Relaxed structures from a DFT study of an adlayer of Cp on Ir(211)

They can include metastable forms and reference structures, such as a clean host or a free molecule. Learned potentials proposed many of the starting structures, and made any amorphous part.

A slab (C10H10Ir120), relaxed in rev-vdW-DF2 with the first 60 atoms held:
140
Lattice="13.643 0 0 -2.7286 13.3674 0 0 0 27.5" pbc="T T F"
Ir 6.822 0 6
Ir -0.273 1.337 6
Ir 6.276 2.674 6
Ir -0.819 4.01 6
Ir 5.73 5.347 6
Ir -1.364 6.684 6
Ir 5.184 8.02 6
Ir -1.91 9.357 6
Ir 4.639 10.694 6
Ir -2.456 12.031 6
Ir 2.183 0.446 6.788
Ir 8.732 1.782 6.788
Ir 1.637 3.119 6.788
Ir 8.186 4.456 6.788
Ir 1.091 5.792 6.788
Ir 7.64 7.129 6.788
Ir 0.546 8.466 6.788
Ir 7.094 9.803 6.788
Ir 0 11.139 6.788
Ir 6.549 12.476 6.788
Ir 11.187 0.891 7.575
Ir 4.093 2.228 7.575
Ir 10.642 3.565 7.575
Ir 3.547 4.901 7.575
Ir 10.096 6.238 7.575
Ir 3.002 7.575 7.575
Ir 9.55 8.912 7.575
Ir 2.456 10.248 7.575
Ir 9.004 11.585 7.575
Ir 1.91 12.922 7.575
Ir 0 0 8.363
Ir 6.549 1.337 8.363
Ir -0.546 2.674 8.363
Ir 6.003 4.01 8.363
Ir -1.091 5.347 8.363
Ir 5.457 6.684 8.363
Ir -1.637 8.02 8.363
Ir 4.912 9.357 8.363
Ir -2.183 10.694 8.363
Ir 4.366 12.031 8.363
Ir 9.004 0.446 9.151
Ir 1.91 1.782 9.151
Ir 8.459 3.119 9.151
Ir 1.364 4.456 9.151
Ir 7.913 5.792 9.151
Ir 0.819 7.129 9.151
Ir 7.367 8.466 9.151
Ir 0.273 9.803 9.151
Ir 6.822 11.139 9.151
Ir -0.273 12.476 9.151
Ir 4.366 0.891 9.938
Ir 10.914 2.228 9.938
Ir 3.82 3.565 9.938
Ir 10.369 4.901 9.938
Ir 3.274 6.238 9.938
Ir 9.823 7.575 9.938
Ir 2.729 8.912 9.938
Ir 9.277 10.248 9.938
Ir 2.183 11.585 9.938
Ir 8.732 12.922 9.938
Ir 6.796 0.003 10.723
Ir 13.346 1.338 10.727
Ir 6.257 2.671 10.725
Ir 12.804 4.006 10.731
Ir 5.706 5.337 10.732
Ir 12.255 6.673 10.728
Ir 5.158 8.015 10.72
Ir 11.707 9.353 10.717
Ir 4.613 10.688 10.717
Ir 11.161 12.027 10.717
Ir 7.057 9.794 11.448
Ir -0.036 11.133 11.449
Ir 2.148 0.45 11.455
Ir 8.702 1.789 11.48
Ir 1.614 3.126 11.477
Ir 8.167 4.44 11.477
Ir 1.071 5.775 11.477
Ir 7.615 7.113 11.451
Ir 0.511 8.449 11.455
Ir 6.512 12.479 11.456
Ir 11.191 0.915 12.284
Ir 4.099 2.253 12.286
Ir 10.645 3.565 12.29
Ir 3.549 4.902 12.291
Ir 10.11 6.218 12.289
Ir 3.012 7.555 12.282
Ir 9.553 8.902 12.252
Ir 2.458 10.239 12.251
Ir 9.003 11.596 12.251
Ir 1.911 12.932 12.253
Ir 6.539 1.342 13.144
Ir -0.543 2.678 13.135
Ir 6.007 4.017 13.136
Ir -1.087 5.345 13.133
Ir 5.455 6.687 13.133
Ir 11.992 8.021 13.138
Ir 4.901 9.351 13.142
Ir 11.446 10.692 13.139
Ir 4.35 12.023 13.139
Ir 10.902 13.365 13.141
Ir 8.978 0.4 13.762
Ir 1.888 1.737 13.763
Ir 7.878 5.828 13.762
Ir 0.778 7.165 13.763
Ir 7.335 8.471 13.775
Ir 0.235 9.807 13.773
Ir 6.789 11.125 13.773
Ir -0.304 12.46 13.774
Ir 8.405 3.107 13.904
Ir 1.311 4.443 13.908
Ir 4.273 0.823 14.497
Ir 9.714 7.604 14.498
Ir 2.615 8.939 14.495
Ir 9.171 10.229 14.493
Ir 2.077 11.564 14.492
Ir 8.639 12.854 14.494
Ir 10.835 2.167 14.563
Ir 3.744 3.504 14.566
Ir 10.272 4.925 14.566
Ir 3.178 6.263 14.56
C 8.59 3.142 16.088
C 1.501 4.486 16.09
C 9.684 2.159 16.386
C 2.596 3.504 16.39
C 9.207 4.476 16.387
C 2.117 5.822 16.385
H 7.585 2.932 16.477
H 0.497 4.279 16.483
H 9.467 1.152 16.742
H 2.38 2.498 16.75
C 10.909 2.867 16.66
C 3.82 4.214 16.66
C 10.611 4.311 16.662
H 8.609 5.318 16.739
C 3.523 5.657 16.657
H 1.519 6.663 16.738
H 11.771 2.443 17.175
H 4.685 3.795 17.175
H 11.234 5.042 17.179
H 4.153 6.389 17.163

A slab (C10H10Ir120), relaxed in rev-vdW-DF2 with the first 60 atoms held:
140
Lattice="13.643 0 0 -2.7286 13.3674 0 0 0 27.5" pbc="T T F"
Ir 6.822 0 6
Ir -0.273 1.337 6
Ir 6.276 2.674 6
Ir -0.819 4.01 6
Ir 5.73 5.347 6
Ir -1.364 6.684 6
Ir 5.184 8.02 6
Ir -1.91 9.357 6
Ir 4.639 10.694 6
Ir -2.456 12.031 6
Ir 2.183 0.446 6.788
Ir 8.732 1.782 6.788
Ir 1.637 3.119 6.788
Ir 8.186 4.456 6.788
Ir 1.091 5.792 6.788
Ir 7.64 7.129 6.788
Ir 0.546 8.466 6.788
Ir 7.094 9.803 6.788
Ir 0 11.139 6.788
Ir 6.549 12.476 6.788
Ir 11.187 0.891 7.575
Ir 4.093 2.228 7.575
Ir 10.642 3.565 7.575
Ir 3.547 4.901 7.575
Ir 10.096 6.238 7.575
Ir 3.002 7.575 7.575
Ir 9.55 8.912 7.575
Ir 2.456 10.248 7.575
Ir 9.004 11.585 7.575
Ir 1.91 12.922 7.575
Ir 0 0 8.363
Ir 6.549 1.337 8.363
Ir -0.546 2.674 8.363
Ir 6.003 4.01 8.363
Ir -1.091 5.347 8.363
Ir 5.457 6.684 8.363
Ir -1.637 8.02 8.363
Ir 4.912 9.357 8.363
Ir -2.183 10.694 8.363
Ir 4.366 12.031 8.363
Ir 9.004 0.446 9.151
Ir 1.91 1.782 9.151
Ir 8.459 3.119 9.151
Ir 1.364 4.456 9.151
Ir 7.913 5.792 9.151
Ir 0.819 7.129 9.151
Ir 7.367 8.466 9.151
Ir 0.273 9.803 9.151
Ir 6.822 11.139 9.151
Ir -0.273 12.476 9.151
Ir 4.366 0.891 9.938
Ir 10.914 2.228 9.938
Ir 3.82 3.565 9.938
Ir 10.369 4.901 9.938
Ir 3.274 6.238 9.938
Ir 9.823 7.575 9.938
Ir 2.729 8.912 9.938
Ir 9.277 10.248 9.938
Ir 2.183 11.585 9.938
Ir 8.732 12.922 9.938
Ir 13.345 1.337 10.727
Ir 6.25 2.67 10.72
Ir 12.804 4.007 10.722
Ir 5.704 5.341 10.725
Ir 12.256 6.675 10.723
Ir 5.16 8.021 10.727
Ir 11.708 9.354 10.72
Ir 4.619 10.691 10.722
Ir 11.161 12.025 10.725
Ir 4.07 13.359 10.723
Ir 8.158 4.45 11.445
Ir -0.028 11.134 11.445
Ir 2.154 0.449 11.452
Ir 8.7 1.768 11.455
Ir 1.603 3.124 11.48
Ir 1.064 5.776 11.481
Ir 7.611 7.132 11.452
Ir 0.515 8.452 11.455
Ir 7.06 9.808 11.48
Ir 6.521 12.46 11.481
Ir 11.2 0.87 12.283
Ir 4.094 2.252 12.282
Ir 10.648 3.555 12.257
Ir 3.546 4.902 12.283
Ir 10.097 6.25 12.256
Ir 3.014 7.554 12.283
Ir 9.551 8.935 12.282
Ir 2.463 10.239 12.257
Ir 9.003 11.585 12.283
Ir 1.911 12.933 12.256
Ir 6.534 1.346 13.14
Ir 13.088 2.668 13.144
Ir 6.003 4.015 13.135
Ir 12.54 5.344 13.14
Ir 5.456 6.674 13.134
Ir 11.991 8.03 13.14
Ir 4.903 9.351 13.144
Ir -2.183 10.699 13.135
Ir 4.355 12.028 13.14
Ir 10.913 13.358 13.134
Ir 8.961 0.479 13.763
Ir 1.887 1.737 13.763
Ir 8.427 3.122 13.777
Ir 7.889 5.778 13.775
Ir 0.775 7.162 13.763
Ir 7.345 8.42 13.763
Ir 0.241 9.806 13.777
Ir -0.297 12.462 13.775
Ir 1.307 4.445 13.9
Ir 6.764 11.129 13.9
Ir 4.277 0.826 14.497
Ir 10.801 2.253 14.498
Ir 10.265 4.881 14.498
Ir 9.734 7.51 14.497
Ir 2.616 8.937 14.498
Ir 2.079 11.565 14.498
Ir 3.738 3.507 14.558
Ir 3.175 6.26 14.557
Ir 9.195 10.191 14.558
Ir 8.633 12.944 14.557
C 1.495 4.484 16.087
C 6.952 11.168 16.088
C 2.59 3.501 16.383
C 2.114 5.818 16.383
C 8.046 10.185 16.383
C 7.572 12.502 16.383
H 0.489 4.278 16.474
H 5.947 10.963 16.474
H 2.373 2.493 16.739
C 3.816 4.208 16.653
C 3.519 5.651 16.653
H 1.518 6.659 16.738
H 7.83 9.177 16.739
C 9.273 10.891 16.653
C 8.977 12.334 16.653
H 6.976 13.344 16.738
H 4.686 3.788 17.156
H 4.153 6.379 17.159
H 10.144 10.471 17.156
H 9.611 13.062 17.159

A slab (C10H10Ir120), relaxed in rev-vdW-DF2 with the first 60 atoms held:
140
Lattice="13.643 0 0 -2.7286 13.3674 0 0 0 27.5" pbc="T T F"
Ir 6.822 0 6
Ir -0.273 1.337 6
Ir 6.276 2.674 6
Ir -0.819 4.01 6
Ir 5.73 5.347 6
Ir -1.364 6.684 6
Ir 5.184 8.02 6
Ir -1.91 9.357 6
Ir 4.639 10.694 6
Ir -2.456 12.031 6
Ir 2.183 0.446 6.788
Ir 8.732 1.782 6.788
Ir 1.637 3.119 6.788
Ir 8.186 4.456 6.788
Ir 1.091 5.792 6.788
Ir 7.64 7.129 6.788
Ir 0.546 8.466 6.788
Ir 7.094 9.803 6.788
Ir 0 11.139 6.788
Ir 6.549 12.476 6.788
Ir 11.187 0.891 7.575
Ir 4.093 2.228 7.575
Ir 10.642 3.565 7.575
Ir 3.547 4.901 7.575
Ir 10.096 6.238 7.575
Ir 3.002 7.575 7.575
Ir 9.55 8.912 7.575
Ir 2.456 10.248 7.575
Ir 9.004 11.585 7.575
Ir 1.91 12.922 7.575
Ir 0 0 8.363
Ir 6.549 1.337 8.363
Ir -0.546 2.674 8.363
Ir 6.003 4.01 8.363
Ir -1.091 5.347 8.363
Ir 5.457 6.684 8.363
Ir -1.637 8.02 8.363
Ir 4.912 9.357 8.363
Ir -2.183 10.694 8.363
Ir 4.366 12.031 8.363
Ir 9.004 0.446 9.151
Ir 1.91 1.782 9.151
Ir 8.459 3.119 9.151
Ir 1.364 4.456 9.151
Ir 7.913 5.792 9.151
Ir 0.819 7.129 9.151
Ir 7.367 8.466 9.151
Ir 0.273 9.803 9.151
Ir 6.822 11.139 9.151
Ir -0.273 12.476 9.151
Ir 4.366 0.891 9.938
Ir 10.914 2.228 9.938
Ir 3.82 3.565 9.938
Ir 10.369 4.901 9.938
Ir 3.274 6.238 9.938
Ir 9.823 7.575 9.938
Ir 2.729 8.912 9.938
Ir 9.277 10.248 9.938
Ir 2.183 11.585 9.938
Ir 8.732 12.922 9.938
Ir 13.345 1.337 10.732
Ir 6.253 2.664 10.726
Ir 12.804 4.006 10.726
Ir 5.703 5.342 10.726
Ir 12.256 6.673 10.723
Ir 5.158 8.014 10.721
Ir 11.707 9.354 10.717
Ir 4.614 10.695 10.724
Ir 11.162 12.026 10.72
Ir 4.073 13.365 10.722
Ir 7.611 7.122 11.446
Ir -0.034 11.134 11.449
Ir 2.155 0.449 11.452
Ir 8.705 1.766 11.481
Ir 1.612 3.125 11.478
Ir 8.161 4.441 11.451
Ir 1.062 5.774 11.48
Ir 0.512 8.451 11.456
Ir 7.056 9.804 11.455
Ir 6.516 12.483 11.481
Ir 11.188 0.891 12.288
Ir 4.097 2.253 12.286
Ir 10.656 3.544 12.287
Ir 3.546 4.902 12.286
Ir 10.1 6.23 12.256
Ir 3.01 7.555 12.28
Ir 9.548 8.922 12.252
Ir 2.461 10.239 12.253
Ir 9.005 11.609 12.28
Ir 1.912 12.933 12.257
Ir 6.54 1.34 13.142
Ir -0.542 2.669 13.136
Ir 6 4.021 13.135
Ir 12.543 5.339 13.142
Ir 5.458 6.681 13.135
Ir 11.988 8.024 13.137
Ir 4.898 9.344 13.14
Ir 11.448 10.698 13.143
Ir 4.354 12.03 13.142
Ir 10.912 13.365 13.134
Ir 1.892 1.738 13.763
Ir 8.42 3.153 13.764
Ir 7.885 5.797 13.776
Ir 0.772 7.163 13.762
Ir 7.338 8.451 13.775
Ir 0.237 9.805 13.775
Ir 6.793 11.093 13.761
Ir -0.301 12.46 13.777
Ir 8.948 0.434 13.899
Ir 1.31 4.444 13.904
Ir 4.275 0.824 14.501
Ir 10.26 4.929 14.5
Ir 9.721 7.557 14.496
Ir 2.614 8.937 14.494
Ir 9.184 10.182 14.494
Ir 2.076 11.563 14.496
Ir 10.817 2.251 14.564
Ir 3.743 3.508 14.561
Ir 3.174 6.263 14.556
Ir 8.649 12.86 14.558
C 9.132 0.469 16.087
C 1.501 4.488 16.091
C 9.753 1.802 16.385
C 2.599 3.508 16.388
C 2.117 5.825 16.384
C 7.495 12.85 16.38
H 8.126 0.263 16.474
H 0.497 4.282 16.48
C 11.451 0.187 16.654
C 11.158 1.63 16.658
H 9.159 2.643 16.745
C 3.823 4.22 16.654
C 3.523 5.662 16.652
H 1.518 6.664 16.741
H 7.276 11.843 16.736
H 2.386 2.502 16.752
H 11.787 2.355 17.174
H 4.694 3.803 17.16
H 4.156 6.394 17.155
H 9.59 13.129 17.161

A slab (C10H10Ir120), relaxed in rev-vdW-DF2 with the first 60 atoms held:
140
Lattice="13.643 0 0 -2.7286 13.3674 0 0 0 27.5" pbc="T T F"
Ir 6.822 0 6
Ir -0.273 1.337 6
Ir 6.276 2.674 6
Ir -0.819 4.01 6
Ir 5.73 5.347 6
Ir -1.364 6.684 6
Ir 5.184 8.02 6
Ir -1.91 9.357 6
Ir 4.639 10.694 6
Ir -2.456 12.031 6
Ir 2.183 0.446 6.788
Ir 8.732 1.782 6.788
Ir 1.637 3.119 6.788
Ir 8.186 4.456 6.788
Ir 1.091 5.792 6.788
Ir 7.64 7.129 6.788
Ir 0.546 8.466 6.788
Ir 7.094 9.803 6.788
Ir 0 11.139 6.788
Ir 6.549 12.476 6.788
Ir 11.187 0.891 7.575
Ir 4.093 2.228 7.575
Ir 10.642 3.565 7.575
Ir 3.547 4.901 7.575
Ir 10.096 6.238 7.575
Ir 3.002 7.575 7.575
Ir 9.55 8.912 7.575
Ir 2.456 10.248 7.575
Ir 9.004 11.585 7.575
Ir 1.91 12.922 7.575
Ir 0 0 8.363
Ir 6.549 1.337 8.363
Ir -0.546 2.674 8.363
Ir 6.003 4.01 8.363
Ir -1.091 5.347 8.363
Ir 5.457 6.684 8.363
Ir -1.637 8.02 8.363
Ir 4.912 9.357 8.363
Ir -2.183 10.694 8.363
Ir 4.366 12.031 8.363
Ir 9.004 0.446 9.151
Ir 1.91 1.782 9.151
Ir 8.459 3.119 9.151
Ir 1.364 4.456 9.151
Ir 7.913 5.792 9.151
Ir 0.819 7.129 9.151
Ir 7.367 8.466 9.151
Ir 0.273 9.803 9.151
Ir 6.822 11.139 9.151
Ir -0.273 12.476 9.151
Ir 4.366 0.891 9.938
Ir 10.914 2.228 9.938
Ir 3.82 3.565 9.938
Ir 10.369 4.901 9.938
Ir 3.274 6.238 9.938
Ir 9.823 7.575 9.938
Ir 2.729 8.912 9.938
Ir 9.277 10.248 9.938
Ir 2.183 11.585 9.938
Ir 8.732 12.922 9.938
Ir 6.798 0.001 10.727
Ir 13.351 1.334 10.726
Ir 6.256 2.67 10.73
Ir 12.8 4 10.732
Ir 5.707 5.336 10.728
Ir 12.253 6.679 10.72
Ir 5.159 8.016 10.717
Ir 11.707 9.352 10.717
Ir 4.613 10.69 10.717
Ir 11.162 12.033 10.723
Ir 0.509 8.458 11.448
Ir 7.059 9.797 11.449
Ir 2.153 0.453 11.48
Ir 8.709 1.79 11.477
Ir 1.619 3.103 11.478
Ir 8.166 4.439 11.478
Ir 1.066 5.777 11.451
Ir 7.606 7.112 11.455
Ir -0.036 11.142 11.456
Ir 6.515 12.48 11.456
Ir 11.194 0.916 12.286
Ir 4.097 2.228 12.289
Ir 10.644 3.565 12.29
Ir 3.561 4.882 12.288
Ir 10.107 6.218 12.282
Ir 3.004 7.565 12.252
Ir 9.553 8.902 12.251
Ir 2.454 10.259 12.251
Ir 9.006 11.595 12.253
Ir 1.914 12.945 12.283
Ir 13.634 0.005 13.145
Ir 6.553 1.342 13.135
Ir -0.541 2.68 13.136
Ir 6.009 4.008 13.133
Ir -1.092 5.351 13.132
Ir 5.444 6.684 13.138
Ir 11.996 8.014 13.141
Ir 4.898 9.355 13.139
Ir 11.445 10.687 13.139
Ir 4.354 12.028 13.141
Ir 8.983 0.401 13.764
Ir 1.33 4.491 13.763
Ir 7.873 5.828 13.764
Ir 0.787 7.134 13.775
Ir 7.33 8.47 13.773
Ir 0.24 9.788 13.773
Ir 6.791 11.124 13.774
Ir -0.299 12.43 13.762
Ir 1.858 1.771 13.907
Ir 8.407 3.108 13.912
Ir 3.166 6.268 14.498
Ir 9.71 7.603 14.495
Ir 2.622 8.893 14.493
Ir 9.171 10.227 14.492
Ir 2.09 11.517 14.494
Ir 8.639 12.854 14.497
Ir 4.289 0.83 14.561
Ir 10.84 2.168 14.565
Ir 3.727 3.588 14.564
Ir 10.276 4.928 14.559
C 2.054 1.808 16.093
C 8.606 3.157 16.096
C 3.148 0.825 16.389
C 9.699 2.172 16.392
C 2.673 3.142 16.391
C 9.227 4.492 16.389
H 1.05 1.599 16.483
H 7.603 2.954 16.492
C 4.375 1.531 16.657
C 10.926 2.879 16.657
C 4.079 2.975 16.658
H 2.078 3.984 16.747
C 10.633 4.323 16.654
H 8.634 5.334 16.746
H 0.202 13.185 16.746
H 9.481 1.167 16.755
H 5.241 1.107 17.165
H 11.792 2.458 17.169
H 4.708 3.705 17.169
H 11.269 5.053 17.155

A slab (C15H15Ir120), relaxed in rev-vdW-DF2 with the first 60 atoms held:
150
Lattice="13.643 0 0 -2.7286 13.3674 0 0 0 27.5" pbc="T T F"
Ir 6.822 0 6
Ir -0.273 1.337 6
Ir 6.276 2.674 6
Ir -0.819 4.01 6
Ir 5.73 5.347 6
Ir -1.364 6.684 6
Ir 5.184 8.02 6
Ir -1.91 9.357 6
Ir 4.639 10.694 6
Ir -2.456 12.031 6
Ir 2.183 0.446 6.788
Ir 8.732 1.782 6.788
Ir 1.637 3.119 6.788
Ir 8.186 4.456 6.788
Ir 1.091 5.792 6.788
Ir 7.64 7.129 6.788
Ir 0.546 8.466 6.788
Ir 7.094 9.803 6.788
Ir 0 11.139 6.788
Ir 6.549 12.476 6.788
Ir 11.187 0.891 7.575
Ir 4.093 2.228 7.575
Ir 10.642 3.565 7.575
Ir 3.547 4.901 7.575
Ir 10.096 6.238 7.575
Ir 3.002 7.575 7.575
Ir 9.55 8.912 7.575
Ir 2.456 10.248 7.575
Ir 9.004 11.585 7.575
Ir 1.91 12.922 7.575
Ir 0 0 8.363
Ir 6.549 1.337 8.363
Ir -0.546 2.674 8.363
Ir 6.003 4.01 8.363
Ir -1.091 5.347 8.363
Ir 5.457 6.684 8.363
Ir -1.637 8.02 8.363
Ir 4.912 9.357 8.363
Ir -2.183 10.694 8.363
Ir 4.366 12.031 8.363
Ir 9.004 0.446 9.151
Ir 1.91 1.782 9.151
Ir 8.459 3.119 9.151
Ir 1.364 4.456 9.151
Ir 7.913 5.792 9.151
Ir 0.819 7.129 9.151
Ir 7.367 8.466 9.151
Ir 0.273 9.803 9.151
Ir 6.822 11.139 9.151
Ir -0.273 12.476 9.151
Ir 4.366 0.891 9.938
Ir 10.914 2.228 9.938
Ir 3.82 3.565 9.938
Ir 10.369 4.901 9.938
Ir 3.274 6.238 9.938
Ir 9.823 7.575 9.938
Ir 2.729 8.912 9.938
Ir 9.277 10.248 9.938
Ir 2.183 11.585 9.938
Ir 8.732 12.922 9.938
Ir 6.8 -0.001 10.726
Ir 13.348 1.337 10.724
Ir 6.255 2.67 10.729
Ir 12.797 3.999 10.733
Ir 5.707 5.337 10.724
Ir 12.251 6.678 10.718
Ir 5.159 8.017 10.715
Ir 11.703 9.346 10.716
Ir 4.614 10.691 10.717
Ir 11.16 12.034 10.722
Ir 0.508 8.457 11.449
Ir 2.157 0.454 11.479
Ir 8.714 1.787 11.478
Ir 1.617 3.102 11.479
Ir 8.168 4.438 11.475
Ir 1.064 5.775 11.451
Ir 7.61 7.117 11.455
Ir 7.067 9.801 11.451
Ir -0.035 11.142 11.459
Ir 6.526 12.481 11.458
Ir 3.003 7.563 12.249
Ir 2.456 10.258 12.248
Ir 11.196 0.893 12.325
Ir 4.096 2.227 12.288
Ir 10.643 3.556 12.289
Ir 3.561 4.883 12.285
Ir 10.105 6.223 12.279
Ir 9.541 8.939 12.289
Ir 9.007 11.59 12.277
Ir 1.917 12.945 12.28
Ir 0.003 0.008 13.111
Ir 6.55 1.34 13.129
Ir -0.54 2.678 13.138
Ir 6.006 4.006 13.129
Ir 12.55 5.349 13.129
Ir 5.44 6.678 13.129
Ir 11.999 8.016 13.144
Ir 4.898 9.348 13.143
Ir -2.179 10.685 13.095
Ir 4.359 12.028 13.146
Ir 8.972 0.41 13.766
Ir 1.329 4.491 13.764
Ir 7.863 5.818 13.757
Ir 0.785 7.134 13.776
Ir 7.334 8.46 13.768
Ir 0.25 9.787 13.777
Ir 6.763 11.113 13.75
Ir -0.285 12.435 13.762
Ir 1.859 1.77 13.914
Ir 8.394 3.113 13.906
Ir 3.166 6.268 14.496
Ir 9.713 7.549 14.487
Ir 2.628 8.89 14.492
Ir 2.098 11.517 14.494
Ir 4.295 0.831 14.563
Ir 10.825 2.196 14.565
Ir 3.73 3.591 14.561
Ir 10.272 4.927 14.558
Ir 9.236 10.192 14.632
Ir 8.677 12.868 14.565
C 2.067 1.819 16.097
C 8.576 3.176 16.085
H -2.054 11.202 16.189
C 10.507 11.263 16.288
C 3.163 0.835 16.392
C 9.66 2.183 16.377
C 2.687 3.154 16.39
C 9.211 4.504 16.383
C 9.757 12.537 16.379
H 1.067 1.62 16.504
H 7.572 2.98 16.481
C 8.321 10.689 16.636
C 8.366 12.177 16.59
H 12.963 0.086 16.733
H 9.419 1.178 16.721
C 4.391 1.544 16.653
C 10.893 2.873 16.66
C 4.094 2.988 16.653
H 2.092 3.995 16.747
C 10.613 4.321 16.659
H 8.623 5.352 16.735
C 9.666 10.181 16.721
H 0.222 13.198 16.759
H 7.432 10.126 16.916
H 9.992 9.218 17.111
H 7.643 12.773 17.149
H 5.258 1.121 17.162
H 11.746 2.445 17.189
H 4.724 3.719 17.162
H 11.254 5.044 17.163

A slab (C15H15Ir120), relaxed in rev-vdW-DF2 with the first 60 atoms held:
150
Lattice="13.643 0 0 -2.7286 13.3674 0 0 0 27.5" pbc="T T F"
Ir 6.822 0 6
Ir -0.273 1.337 6
Ir 6.276 2.674 6
Ir -0.819 4.01 6
Ir 5.73 5.347 6
Ir -1.364 6.684 6
Ir 5.184 8.02 6
Ir -1.91 9.357 6
Ir 4.639 10.694 6
Ir -2.456 12.031 6
Ir 2.183 0.446 6.788
Ir 8.732 1.782 6.788
Ir 1.637 3.119 6.788
Ir 8.186 4.456 6.788
Ir 1.091 5.792 6.788
Ir 7.64 7.129 6.788
Ir 0.546 8.466 6.788
Ir 7.094 9.803 6.788
Ir 0 11.139 6.788
Ir 6.549 12.476 6.788
Ir 11.187 0.891 7.575
Ir 4.093 2.228 7.575
Ir 10.642 3.565 7.575
Ir 3.547 4.901 7.575
Ir 10.096 6.238 7.575
Ir 3.002 7.575 7.575
Ir 9.55 8.912 7.575
Ir 2.456 10.248 7.575
Ir 9.004 11.585 7.575
Ir 1.91 12.922 7.575
Ir 0 0 8.363
Ir 6.549 1.337 8.363
Ir -0.546 2.674 8.363
Ir 6.003 4.01 8.363
Ir -1.091 5.347 8.363
Ir 5.457 6.684 8.363
Ir -1.637 8.02 8.363
Ir 4.912 9.357 8.363
Ir -2.183 10.694 8.363
Ir 4.366 12.031 8.363
Ir 9.004 0.446 9.151
Ir 1.91 1.782 9.151
Ir 8.459 3.119 9.151
Ir 1.364 4.456 9.151
Ir 7.913 5.792 9.151
Ir 0.819 7.129 9.151
Ir 7.367 8.466 9.151
Ir 0.273 9.803 9.151
Ir 6.822 11.139 9.151
Ir -0.273 12.476 9.151
Ir 4.366 0.891 9.938
Ir 10.914 2.228 9.938
Ir 3.82 3.565 9.938
Ir 10.369 4.901 9.938
Ir 3.274 6.238 9.938
Ir 9.823 7.575 9.938
Ir 2.729 8.912 9.938
Ir 9.277 10.248 9.938
Ir 2.183 11.585 9.938
Ir 8.732 12.922 9.938
Ir 6.798 0.001 10.722
Ir 13.342 1.341 10.725
Ir 6.257 2.671 10.723
Ir 12.801 4.006 10.732
Ir 5.706 5.337 10.729
Ir 12.254 6.673 10.726
Ir 5.159 8.017 10.719
Ir 11.703 9.347 10.716
Ir 4.614 10.69 10.718
Ir 11.159 12.027 10.716
Ir 2.151 0.45 11.453
Ir 8.708 1.786 11.48
Ir 1.612 3.126 11.478
Ir 8.168 4.44 11.475
Ir 1.07 5.774 11.478
Ir 7.62 7.119 11.452
Ir 0.51 8.448 11.455
Ir 7.065 9.799 11.45
Ir -0.035 11.133 11.453
Ir 6.524 12.48 11.459
Ir 2.46 10.238 12.248
Ir 1.915 12.931 12.25
Ir 11.194 0.892 12.322
Ir 4.098 2.252 12.285
Ir 10.645 3.555 12.289
Ir 3.549 4.903 12.289
Ir 10.107 6.224 12.285
Ir 3.011 7.553 12.278
Ir 9.539 8.938 12.291
Ir 9.003 11.59 12.273
Ir 0.002 -0.001 13.106
Ir 6.537 1.341 13.139
Ir -0.542 2.676 13.138
Ir 6.004 4.014 13.131
Ir -1.087 5.343 13.13
Ir 5.452 6.681 13.124
Ir 11.996 8.022 13.142
Ir 4.902 9.344 13.146
Ir -2.18 10.691 13.096
Ir 4.356 12.024 13.144
Ir 8.969 0.408 13.765
Ir 1.892 1.735 13.764
Ir 7.868 5.819 13.757
Ir 0.777 7.164 13.764
Ir 7.337 8.458 13.77
Ir 0.246 9.805 13.777
Ir 6.763 11.116 13.75
Ir -0.291 12.464 13.776
Ir 8.393 3.114 13.9
Ir 1.312 4.443 13.911
Ir 4.279 0.825 14.498
Ir 9.719 7.55 14.491
Ir 2.621 8.937 14.494
Ir 2.084 11.564 14.493
Ir 10.82 2.195 14.562
Ir 3.748 3.504 14.564
Ir 10.272 4.925 14.563
Ir 3.18 6.265 14.559
Ir 9.233 10.195 14.633
Ir 8.685 12.87 14.559
C 8.567 3.173 16.081
C 1.51 4.487 16.093
H -2.051 11.15 16.194
C 10.51 11.235 16.281
C 9.646 2.175 16.37
C 2.608 3.507 16.39
C 9.205 4.497 16.385
C 2.127 5.825 16.385
C 9.792 12.529 16.361
H 7.56 2.976 16.471
H 0.508 4.281 16.489
C 8.312 10.722 16.639
C 8.394 12.208 16.589
H 13.029 0.071 16.687
H 9.399 1.169 16.707
C 10.882 2.859 16.66
C 3.833 4.218 16.656
C 10.606 4.308 16.663
H 8.62 5.347 16.736
C 3.534 5.661 16.653
H 1.53 6.665 16.739
C 9.641 10.178 16.726
H 2.395 2.5 16.752
H 7.406 10.182 16.913
H 9.94 9.21 17.123
H 11.731 2.423 17.19
H 4.699 3.8 17.168
H 11.243 5.027 17.178
H 4.164 6.393 17.158
H 7.695 12.823 17.158
